Relaxed structures from a DFT study of these cases:
- Sb in place of one Cu atom in the top plane of the Cu(111) surface
- Sb in place of one Cu atom 2.1 Å below the Cu(111) surface
- Sb in place of one Cu atom 4.1 Å below the Cu(111) surface

They can include metastable forms, forms that only their symmetry keeps from distorting, and reference structures, such as a clean host or a free molecule. Many lattices were held, and may come from another functional. Learned potentials proposed many of the starting structures, and made any amorphous part.

A slab (53 Cu and 1 Sb atoms), relaxed in rev-vdW-DF2 with the first 18 atoms held:
54
Lattice="7.6515 0 0 -3.8258 6.6264 0 0 0 23.9" pbc="T T F"
Cu 0 0 5.5
Cu 2.55 0 5.5
Cu 5.101 0 5.5
Cu -1.275 2.209 5.5
Cu 1.275 2.209 5.5
Cu 3.826 2.209 5.5
Cu -2.55 4.418 5.5
Cu 0 4.418 5.5
Cu 2.55 4.418 5.5
Cu 0 1.472 7.583
Cu 2.551 1.472 7.583
Cu 5.101 1.472 7.583
Cu -1.275 3.681 7.583
Cu 1.275 3.681 7.583
Cu 3.826 3.681 7.583
Cu -2.551 5.89 7.583
Cu 0 5.89 7.583
Cu 2.55 5.89 7.583
Cu 1.277 0.737 9.677
Cu 3.826 0.736 9.666
Cu 6.377 0.736 9.666
Cu 0.001 2.945 9.666
Cu 2.55 2.945 9.666
Cu 5.102 2.945 9.655
Cu -1.274 5.154 9.666
Cu 1.275 5.154 9.674
Cu 3.826 5.154 9.666
Cu -1.277 2.211 11.735
Cu 3.83 2.211 11.735
Cu -2.549 4.414 11.735
Cu 5.102 0.001 11.753
Cu 1.277 2.214 11.76
Cu 0 4.417 11.754
Cu 2.553 4.417 11.753
Cu -1.269 6.625 11.76
Cu 3.825 6.625 11.758
Cu -0.005 1.478 13.827
Cu 2.561 1.477 13.828
Cu 5.102 1.471 13.819
Cu -1.272 3.682 13.82
Cu 3.826 3.681 13.819
Cu -2.547 5.881 13.827
Cu 1.278 3.702 13.855
Cu 0.02 5.88 13.855
Cu 2.537 5.881 13.852
Cu 1.275 0.734 15.865
Cu 3.814 0.753 15.902
Cu 6.385 0.754 15.9
Cu -0.013 2.925 15.902
Cu 2.561 2.924 15.902
Cu 5.1 2.943 15.863
Cu -1.297 5.151 15.902
Cu 3.847 5.151 15.9
Sb 1.279 5.154 16.695

A slab (53 Cu and 1 Sb atoms), relaxed in rev-vdW-DF2 with the first 18 atoms held:
54
Lattice="7.6515 0 0 -3.8258 6.6264 0 0 0 23.9" pbc="T T F"
Cu 0 0 5.5
Cu 2.55 0 5.5
Cu 5.101 0 5.5
Cu -1.275 2.209 5.5
Cu 1.275 2.209 5.5
Cu 3.826 2.209 5.5
Cu -2.55 4.418 5.5
Cu 0 4.418 5.5
Cu 2.55 4.418 5.5
Cu 0 1.472 7.583
Cu 2.551 1.472 7.583
Cu 5.101 1.472 7.583
Cu -1.275 3.681 7.583
Cu 1.275 3.681 7.583
Cu 3.826 3.681 7.583
Cu -2.551 5.89 7.583
Cu 0 5.89 7.583
Cu 2.55 5.89 7.583
Cu 1.27 0.742 9.667
Cu 3.826 0.744 9.668
Cu 6.382 0.742 9.667
Cu 0 2.94 9.667
Cu 2.551 2.947 9.681
Cu 5.101 2.947 9.681
Cu -1.28 5.152 9.668
Cu 1.281 5.152 9.668
Cu 3.826 5.155 9.682
Cu 2.517 0.022 11.706
Cu 5.135 0.022 11.706
Cu 0 4.383 11.706
Cu 0 0.006 11.766
Cu -1.273 2.212 11.767
Cu 1.274 2.212 11.768
Cu 3.826 2.225 11.776
Cu 2.562 4.414 11.775
Cu 5.09 4.414 11.775
Cu 0.001 1.479 13.893
Cu 2.521 1.53 13.899
Cu 5.131 1.53 13.899
Cu -1.307 3.636 13.899
Cu 1.308 3.635 13.899
Cu 3.826 3.685 13.908
Cu -2.611 5.895 13.897
Sb 0.001 5.895 13.916
Cu 2.612 5.895 13.897
Cu 1.276 0.744 15.992
Cu 6.377 0.744 15.992
Cu 0.001 2.952 15.993
Cu 2.558 2.955 16.004
Cu 5.096 2.956 16.003
Cu 3.827 5.153 16.002
Cu 3.827 0.781 16.153
Cu -1.307 5.144 16.154
Cu 1.309 5.143 16.153

A slab (53 Cu and 1 Sb atoms), relaxed in rev-vdW-DF2 with the first 18 atoms held:
54
Lattice="7.6515 0 0 -3.8258 6.6264 0 0 0 23.9" pbc="T T F"
Cu 0 0 5.5
Cu 2.55 0 5.5
Cu 5.101 0 5.5
Cu -1.275 2.209 5.5
Cu 1.275 2.209 5.5
Cu 3.826 2.209 5.5
Cu -2.55 4.418 5.5
Cu 0 4.418 5.5
Cu 2.55 4.418 5.5
Cu 0 1.472 7.583
Cu 2.551 1.472 7.583
Cu 5.101 1.472 7.583
Cu -1.275 3.681 7.583
Cu 1.275 3.681 7.583
Cu 3.826 3.681 7.583
Cu -2.551 5.89 7.583
Cu 0 5.89 7.583
Cu 2.55 5.89 7.583
Cu 0 2.904 9.626
Cu -1.311 5.174 9.626
Cu 1.311 5.174 9.626
Cu 1.274 0.735 9.681
Cu 6.377 0.735 9.681
Cu 3.826 0.751 9.684
Cu 2.563 2.937 9.684
Cu 5.088 2.937 9.684
Cu 3.826 5.155 9.681
Cu 0 0 11.789
Cu 2.519 0.057 11.802
Cu 5.132 0.057 11.802
Cu 1.309 2.154 11.801
Cu 3.826 2.209 11.81
Cu 6.342 2.154 11.802
Sb 0 4.418 11.813
Cu 2.615 4.417 11.801
Cu 5.036 4.417 11.802
Cu 0 1.461 13.916
Cu 2.554 1.475 13.929
Cu 5.097 1.475 13.929
Cu 3.826 3.677 13.929
Cu -2.561 5.896 13.916
Cu 2.561 5.896 13.916
Cu -1.317 3.658 13.992
Cu 1.317 3.658 13.992
Cu 0 5.939 13.992
Cu 1.277 0.738 15.982
Cu 3.826 0.747 16.021
Cu 6.375 0.738 15.982
Cu 0 2.939 16.005
Cu 2.559 2.941 16.021
Cu 5.093 2.941 16.021
Cu -1.281 5.158 16.005
Cu 1.281 5.158 16.005
Cu 3.826 5.153 15.982
